Relaxed surfaces of CoNi3Te8 (Pmma)

Miller indices refer to the conventional cell with roughly a = 7.5 Å, b = 7.5 Å, c = 10.6 Å. A slab's termination, or an adsorbate's site, needn't be the most stable one. Unless it was free, the lattice is the bulk crystal's, which may come from another functional.

A (001) slab (2 Co, 6 Ni and 16 Te atoms), relaxed in r2SCAN with the first 12 atoms held:
24
Lattice="7.4752 0 0 0 7.5525 0 0 0 22.4477" pbc="T T F"
Te 5.606 1.727 9.817
Te 5.606 5.825 9.817
Co 0 0 9.889
Co 3.738 0 9.889
Te 1.869 1.727 9.962
Te 1.869 5.825 9.962
Te 0.164 0 12.402
Te 3.574 0 12.402
Ni 1.869 1.908 12.53
Ni 1.869 5.644 12.53
Te 0.123 3.776 12.648
Te 3.615 3.776 12.648
Te 4.177 3.776 6.555
Te 7.035 3.776 6.555
Te 3.904 0 7.339
Te 7.309 0 7.339
Ni 5.606 1.859 7.323
Ni 5.606 5.693 7.323
Te 1.869 2.055 15.118
Ni 0.037 3.776 15.132
Ni 3.701 3.776 15.132
Te 1.869 5.498 15.118
Te 5.606 2.338 15.883
Te 5.606 5.214 15.883

A (011) slab (4 Co, 12 Ni and 32 Te atoms), relaxed in r2SCAN:
48
Lattice="7.4752 0 0 0 13.0405 0 0 0 26.5868" pbc="T T F"
Te 1.869 1.791 8.6
Te 0.091 4.355 8.728
Te 3.647 4.355 8.728
Te 5.606 7.527 8.813
Te 1.869 7.734 8.838
Te 0.168 11.068 8.801
Te 3.569 11.068 8.801
Te 5.606 1.271 8.937
Ni 5.606 9.902 9.06
Ni 1.869 5.528 10.173
Co 0.022 8.785 10.214
Co 3.715 8.785 10.214
Ni 5.606 12.13 10.248
Ni 0.007 2.352 10.288
Ni 3.73 2.352 10.288
Te 0.163 6.737 11.641
Te 3.574 6.737 11.641
Te 5.606 9.897 11.571
Te 3.827 0.231 11.686
Te 7.385 0.231 11.686
Te 1.869 3.424 11.694
Te 1.869 9.655 11.7
Te 5.606 3.217 11.784
Ni 5.606 1.173 13.288
Ni 1.869 7.657 13.299
Te 1.869 5.612 14.803
Te 3.901 2.093 14.946
Te 7.312 2.093 14.946
Te 5.606 5.406 14.893
Te 0.09 8.599 14.901
Te 3.648 8.599 14.901
Te 5.606 12.215 14.887
Te 1.869 11.974 15.015
Ni 3.745 6.478 16.299
Ni 7.468 6.478 16.299
Ni 1.869 9.74 16.339
Co 3.76 0.045 16.373
Co 7.453 0.045 16.373
Ni 5.606 3.302 16.414
Ni 1.869 11.968 17.527
Te 1.869 7.559 17.65
Te 5.606 1.096 17.749
Te 1.869 1.303 17.774
Te 3.906 10.803 17.785
Te 7.307 10.803 17.785
Te 3.829 4.475 17.858
Te 7.384 4.475 17.858
Te 5.606 7.039 17.987

A (101) slab (4 Co, 12 Ni and 32 Te atoms), relaxed in r2SCAN with the first 18 atoms held:
48
Lattice="7.5525 0 0 0 12.9959 0 0 0 26.4897" pbc="T T F"
Te 0 0 11.499
Te 3.776 6.51 11.557
Te 3.776 0.178 11.674
Te 2.04 3.181 11.651
Te 5.513 3.181 11.651
Te 0 6.735 11.665
Te 1.727 9.712 11.674
Te 5.825 9.712 11.674
Ni 3.776 2.198 13.245
Co 0 8.696 13.245
Te 2.04 1.216 14.839
Te 5.513 1.216 14.839
Te 3.776 4.219 14.816
Te 1.727 7.681 14.815
Te 5.825 7.681 14.815
Te 0 10.658 14.825
Te 3.776 10.882 14.932
Te 0 4.396 14.991
Te 2.315 5.653 8.597
Te 5.238 5.653 8.597
Te 0 2.367 8.741
Te 1.942 11.796 8.7
Te 5.61 11.796 8.7
Te 3.776 2.238 8.806
Te 3.776 8.829 8.812
Te 0 8.646 8.873
Co 0 0.061 9.066
Ni 1.972 1.119 10.182
Ni 5.58 1.119 10.182
Ni 3.776 4.347 10.232
Ni 1.944 7.632 10.178
Ni 5.608 7.632 10.178
Co 0 10.788 10.18
Ni 1.809 9.776 16.22
Ni 5.743 9.776 16.22
Ni 3.776 0.04 16.299
Ni 1.933 3.342 16.289
Ni 5.62 3.342 16.289
Co 0 6.529 16.313
Te 3.776 2.197 17.645
Te 0 8.691 17.601
Ni 3.776 10.02 17.577
Te 0 2.607 17.801
Te 1.716 5.455 17.841
Te 5.836 5.455 17.841
Te 2.066 11.766 17.813
Te 5.486 11.766 17.813
Te 3.776 7.632 18.153

A (100) slab (4 Co, 12 Ni and 32 Te atoms), relaxed in r2SCAN with the first 18 atoms held:
48
Lattice="7.5525 0 0 0 10.6308 0 0 0 29.0876" pbc="T T F"
Te 2.04 5.429 12.736
Te 5.513 5.429 12.736
Ni 1.908 7.99 12.736
Ni 5.644 7.99 12.736
Te 1.727 10.558 12.736
Te 5.825 10.558 12.736
Te 0 8.118 14.441
Te 3.776 7.872 14.482
Co 0 0 14.605
Ni 3.776 5.315 14.605
Te 3.776 2.759 14.728
Te 0 2.513 14.769
Te 1.727 0.073 16.474
Te 5.825 0.073 16.474
Ni 1.908 2.641 16.474
Ni 5.644 2.641 16.474
Te 2.04 5.202 16.474
Te 5.513 5.202 16.474
Te 3.776 2.452 7.019
Te 0.003 2.958 7.06
Co 0 1.202 8.625
Ni 3.775 4.265 8.57
Ni 1.912 2.728 8.887
Ni 5.641 2.729 8.886
Te 1.777 5.445 9.085
Te 5.777 5.435 9.087
Te 1.935 10.602 9.098
Te 5.619 10.6 9.098
Te 3.775 2.833 10.629
Te 7.551 2.511 10.657
Ni 3.778 5.386 10.868
Co 0.002 10.617 10.859
Te 3.779 7.918 10.972
Te 0.003 8.114 11.017
Te 0.008 2.505 18.181
Te 3.797 2.753 18.229
Ni 3.75 5.339 18.332
Te 3.745 7.939 18.316
Te 7.496 8.091 18.311
Co 7.514 10.62 18.353
Te 1.616 5.356 19.778
Te 5.436 10.613 19.858
Ni 1.858 7.862 20.018
Ni 5.636 8.093 20.041
Te 1.53 10.381 20.336
Te 5.322 5.571 20.384
Te 3.78 7.514 21.715
Te 0.011 8.412 21.708
